Relaxed surfaces of CdTe (Fm-3m)

Miller indices refer to the conventional cell with roughly a = 6.1 Å. A slab's termination, or an adsorbate's site, needn't be the most stable one. Unless it was free, the lattice is the bulk crystal's, which may come from another functional.

A (311) slab (8 Cd and 8 Te atoms), relaxed in RPBE with the first 6 atoms held:
16
Lattice="7.606 0 0 2.5353 8.4087 0 0 0 21.8699" pbc="T T F"
Cd 5.071 0.764 9.999
Cd 6.338 4.969 9.999
Te 7.606 2.293 10.935
Te 8.874 6.498 10.935
Cd 2.535 3.822 11.871
Cd 3.803 8.027 11.871
Te 7.573 4.643 7.35
Te 4.412 7.87 7.684
Cd 2.166 6.298 8.001
Cd 1.17 2.141 8.123
Te 3.798 3.139 9.33
Te 5.075 5.651 12.54
Cd 7.704 6.65 13.746
Cd 6.707 2.493 13.869
Te 4.461 0.921 14.185
Te 1.301 4.148 14.519
